Relaxed crystal structures

In3AsTe3 (Cm), relaxed in HSE06:
{"group": "Cm", "cell": {"a": 14.567, "b": 4.373, "c": 7.638, "beta": 99.23}, "sites": [["In", "2a", 0, 0, 0], ["In", "2a", 0.2431, 0, 0.7755], ["In", "2a", 0.4954, 0, 0.5239], ["As", "2a", 0.4292, 0, 0.8261], ["Te", "2a", 0.1886, 0, 0.0995], ["Te", "2a", 0.6896, 0, 0.5409], ["Te", "2a", 0.916, 0, 0.3169]]}

CdIn3AsTe4 (P1), relaxed in HSE06:
{"group": "P1", "cell": {"a": 6.288, "b": 7.653, "c": 7.717, "alpha": 80.78, "beta": 66.16, "gamma": 65.86}, "sites": [["Cd", "1a", 0, 0, 0], ["In", "1a", 0.2193, 0.388, 0.199], ["In", "1a", 0.401, 0.8125, 0.3918], ["In", "1a", 0.6014, 0.1945, 0.5862], ["As", "1a", 0.5598, 0.0965, 0.2928], ["Te", "1a", 0.1319, 0.3266, 0.8883], ["Te", "1a", 0.3981, 0.6864, 0.0715], ["Te", "1a", 0.7577, 0.5071, 0.5173], ["Te", "1a", 0.9426, 0.8738, 0.6981]]}
